Relaxed structures: InAs/In0.8125Al0.125Ga0.0625P on GaP0.1875Sb0.8125(001)

Each layer is strained to the substrate's lattice, and an alloy is one quasirandom cell.

Bulk In0.8125Al0.125Ga0.0625P, strained in its (001) plane (2 Al, 1 Ga, 13 In and 16 P atoms), relaxed in r2SCAN+rVV10:
32
Lattice="8.4612 0 0 0 8.4612 0 0 0 11.1884" pbc="T T T"
Al 4.269 4.266 0.699
In 8.424 4.266 0.702
In 4.268 8.427 0.698
In 8.42 8.423 0.7
P 2.22 4.247 1.978
P 6.242 4.335 2.099
P 2.114 8.455 2.067
P 6.343 8.36 2.188
In 2.134 2.139 3.467
In 6.329 2.136 3.473
In 2.132 6.329 3.462
Al 6.326 6.33 3.466
P 4.334 6.347 4.802
P 8.356 6.334 4.771
P 4.241 2.114 4.925
P 8.452 2.122 4.892
In 4.268 4.27 6.293
In 8.423 4.268 6.285
In 4.266 8.421 6.302
In 8.422 8.419 6.293
P 2.114 4.24 7.662
P 2.122 8.452 7.695
P 6.347 4.332 7.78
P 6.334 8.355 7.811
In 2.138 2.134 9.12
In 6.328 2.131 9.126
In 2.135 6.328 9.114
Ga 6.33 6.324 9.122
P 8.361 6.343 10.405
P 8.455 2.114 10.52
P 4.333 6.243 10.492
P 4.245 2.219 10.607

A superlattice of the two layers (4 Al, 24 As, 1 Ga, 43 In and 24 P atoms), relaxed in r2SCAN:
96
Lattice="8.4612 0 0 0 8.4612 0 0 0 35.401" pbc="T T T"
In 8.442 8.44 0.719
In 4.251 4.252 0.784
In 8.442 4.251 0.764
In 4.25 8.44 0.775
As 6.362 0.001 2.323
As 6.353 4.231 2.343
As 2.11 4.253 2.299
As 2.101 8.439 2.28
In 2.111 2.111 3.825
In 6.351 2.111 3.877
In 2.11 6.351 3.868
In 6.351 6.351 3.877
As 0.015 2.115 5.411
As 4.217 2.114 5.404
As 0.003 6.347 5.427
As 4.228 6.348 5.418
In 0.004 0.004 6.969
In 4.227 0.004 6.967
In 0.004 4.227 6.97
In 4.227 4.228 6.967
As 2.115 0 8.521
As 6.347 0.001 8.516
As 2.115 4.231 8.527
As 6.347 4.23 8.521
In 2.111 2.112 10.074
In 6.35 2.112 10.072
In 6.35 6.35 10.075
In 2.111 6.35 10.076
As 0 2.102 11.634
As 4.231 2.111 11.614
As 0.002 6.359 11.64
As 4.229 6.351 11.621
In 0.004 0.004 13.22
In 4.228 0.005 13.176
In 0.004 4.227 13.17
In 4.227 4.227 13.158
As 2.121 4.216 14.718
As 6.341 4.227 14.702
As 2.139 0.015 14.765
As 6.323 0.004 14.751
In 2.147 2.137 16.325
In 6.317 2.137 16.282
In 2.146 6.325 16.27
In 6.316 6.324 16.27
As 8.441 2.113 17.809
As 0.001 6.347 17.763
As 4.255 2.226 17.915
As 4.23 6.235 17.87
Al 4.247 4.252 19.346
In 8.439 4.25 19.319
In 4.25 8.443 19.316
In 8.437 8.441 19.326
P 2.214 4.221 20.637
P 2.115 0.013 20.719
P 6.245 4.336 20.717
P 6.341 8.357 20.799
In 2.134 2.135 22.143
In 6.328 2.132 22.102
In 2.131 6.33 22.093
Al 6.326 6.332 22.094
P 4.336 6.347 23.437
P 8.353 6.333 23.407
P 8.439 2.121 23.544
P 4.253 2.114 23.577
In 4.272 4.275 24.941
In 8.419 4.271 24.932
In 4.269 8.416 24.949
In 8.416 8.415 24.94
P 2.113 4.241 26.312
P 2.121 8.452 26.342
P 6.347 4.334 26.434
P 6.333 8.353 26.464
In 2.137 2.133 27.775
In 6.329 2.13 27.782
In 2.134 6.329 27.767
Ga 6.33 6.324 27.779
P 4.334 6.244 29.147
P 8.359 6.345 29.064
P 8.454 2.112 29.184
P 4.245 2.218 29.267
Al 4.271 4.269 30.543
In 8.42 4.27 30.552
In 4.272 8.422 30.551
In 8.415 8.418 30.557
P 2.223 4.259 31.818
P 2.116 8.443 31.918
P 6.236 4.339 31.955
P 6.341 8.358 32.056
In 2.14 2.145 33.286
In 6.323 2.142 33.337
In 2.139 6.324 33.331
Al 6.322 6.326 33.337
P 8.356 6.321 34.643
P 0.012 2.138 34.722
P 4.337 6.342 34.696
P 4.219 2.12 34.776
